Relaxed structures from a DFT study of Cl on C's site next to N on C's site in SiC (P63mc); 4H polytype, on the C site with 4 Si at 1.88 to 1.90 Å

They can include metastable forms, forms that only their symmetry keeps from distorting, and reference structures, such as a clean host or a free molecule. Many lattices were held, and may come from another functional. Learned potentials proposed many of the starting structures, and made any amorphous part.

A supercell with the defect (78 C, 1 Cl, 1 N and 80 Si atoms, charge +2), relaxed in r2SCAN:
160
Lattice="-6.1558 10.6622 0 7.6948 -2.6655 -10.0772 -12.3116 -5.3311 0" pbc="T T T"
Si -3.032 -5.363 -10.071
Si 1.553 -2.582 -10.069
Si 4.659 -2.611 -10.074
Si -3.123 0.029 -10.076
Si 0.017 -0.023 -10.068
Si 3.098 0.012 -10.073
Si -10.729 2.648 -10.063
Si 1.579 2.635 -10.065
Si 4.624 2.642 -10.075
Si 0.016 5.339 -10.057
Si 3.033 5.266 -10.066
Si -1.258 2.52 -9.963
Si -3.06 5.682 -9.964
Si -7.711 2.415 -9.899
Si -5.385 2.466 -9.928
C -6.151 -5.331 -8.19
C -3.074 -5.334 -8.189
C -7.7 -2.67 -8.188
C -4.616 -2.664 -8.194
C -1.544 -2.659 -8.197
C 1.535 -2.652 -8.184
C 4.614 -2.659 -8.189
C -9.26 -0.017 -8.173
C -6.176 -0.005 -8.189
C -3.095 0.013 -8.198
C -0.005 -0.001 -8.182
C 3.077 0.001 -8.186
C -10.789 2.656 -8.18
C -4.679 2.686 -8.192
C -1.54 2.666 -8.168
C 1.533 2.652 -8.178
C -6.164 5.313 -8.239
C -3.082 5.348 -8.173
C -0.004 5.329 -8.18
C -7.783 2.627 -8.053
Si -4.615 -6.227 -7.569
Si -6.157 -3.552 -7.573
Si -3.08 -3.554 -7.573
Si -0.011 -3.554 -7.574
Si -7.712 -0.893 -7.554
Si -4.632 -0.885 -7.569
Si -1.55 -0.884 -7.558
Si 4.617 -0.881 -7.562
Si -3.122 1.783 -7.58
Si -7.712 4.425 -7.56
Si -4.646 4.445 -7.563
Si 1.541 -0.88 -7.539
Si -9.295 1.751 -7.495
Si -6.208 1.764 -7.505
Si 0.016 1.757 -7.516
Si 3.081 1.771 -7.547
Si 1.532 4.426 -7.537
Si -1.529 4.456 -7.544
Si -3.083 7.147 -7.527
Si -0.009 7.112 -7.547
C -7.7 -6.227 -5.671
C -9.231 -3.556 -5.653
C -3.077 -3.551 -5.676
C -6.157 -3.549 -5.679
C -7.701 -0.876 -5.665
C -4.619 -0.872 -5.674
C -1.538 -0.884 -5.661
C -12.321 1.774 -5.655
C -3.088 1.787 -5.682
C -10.767 4.436 -5.675
C -7.681 4.438 -5.669
C -4.62 4.447 -5.673
C -1.545 4.443 -5.664
C -6.16 7.104 -5.678
C -3.084 7.111 -5.654
C -10.781 -0.901 -5.647
C 1.547 -0.883 -5.644
C -9.264 1.763 -5.616
C -6.164 1.773 -5.631
C -0.002 1.773 -5.642
Si -6.163 -5.34 -5.102
Si -1.537 -2.664 -5.051
Si -7.696 -2.647 -5.061
Si -4.617 -2.643 -5.097
Si -9.215 5.323 -5.094
Si -9.219 -5.329 -5.018
Si -10.77 -2.674 -5.02
Si -9.245 -0.008 -5.02
Si -6.161 0.005 -5.035
Si -3.075 0.011 -5.049
Si 0.007 -0.002 -5.02
Si -10.787 2.662 -5.024
Si -7.707 2.659 -5.034
Si -4.621 2.67 -5.039
Si -1.546 2.667 -5.037
Si -6.152 5.332 -5.044
Si -3.083 5.33 -5.037
Si -0.002 5.326 -5.03
Si -4.625 7.997 -5.037
Si -1.543 7.992 -5.034
C -7.682 -2.621 -3.182
C -4.609 -2.64 -3.178
C -6.144 0.018 -3.15
C -3.065 0.01 -3.155
C -13.857 2.658 -3.152
C -4.61 2.675 -3.152
C -1.532 2.665 -3.151
C -12.307 5.326 -3.202
C -9.21 5.326 -3.179
C -6.152 5.329 -3.155
C -3.076 5.327 -3.153
C -7.689 7.997 -3.15
C -4.621 7.991 -3.156
C -9.177 -5.327 -3.107
C -10.759 -2.681 -3.133
C -12.307 -0.007 -3.146
C -9.234 0.004 -3.136
C 0.027 -0.002 -3.131
C -10.784 2.675 -3.132
C -7.698 2.672 -3.145
Si -10.761 6.225 -2.876
Si -7.631 -4.368 -2.569
Si -10.725 -4.458 -2.484
Si -12.297 -1.787 -2.515
Si -9.232 -1.768 -2.525
Si -3.056 -1.759 -2.54
Si -6.149 -1.742 -2.541
Si -13.847 0.875 -2.519
Si -10.777 0.89 -2.514
Si -7.694 0.894 -2.523
Si -4.602 0.905 -2.524
Si -1.513 0.892 -2.519
Si -15.395 3.535 -2.51
Si -9.235 3.545 -2.53
Si -12.333 3.55 -2.525
Si -6.151 3.553 -2.522
Si -3.068 3.553 -2.517
Si -7.672 6.224 -2.535
Si -4.611 6.212 -2.52
Si -6.145 8.883 -2.514
N -13.467 6.538 -0.864
C -10.665 -4.495 -0.583
C -12.271 -1.8 -0.622
C -9.205 -1.775 -0.635
C -6.121 -1.678 -0.633
C -13.844 0.841 -0.627
C -10.778 0.91 -0.623
C -7.696 0.897 -0.627
C -4.588 0.915 -0.626
C -1.489 0.894 -0.624
C -15.463 3.409 -0.635
C -9.234 3.548 -0.625
C -6.155 3.54 -0.623
C -3.059 3.544 -0.623
C -12.384 3.569 -0.644
Cl -10.762 6.214 -0.622
C -7.657 6.222 -0.627
C -4.619 6.173 -0.623
C -9.202 8.918 -0.632
C -6.16 8.87 -0.62
Si -13.822 -2.663 0
Si -7.639 -2.596 -0.048
Si -12.298 -0.018 -0.004
Si -9.238 0.01 -0.003
Si -13.895 2.598 -0.007
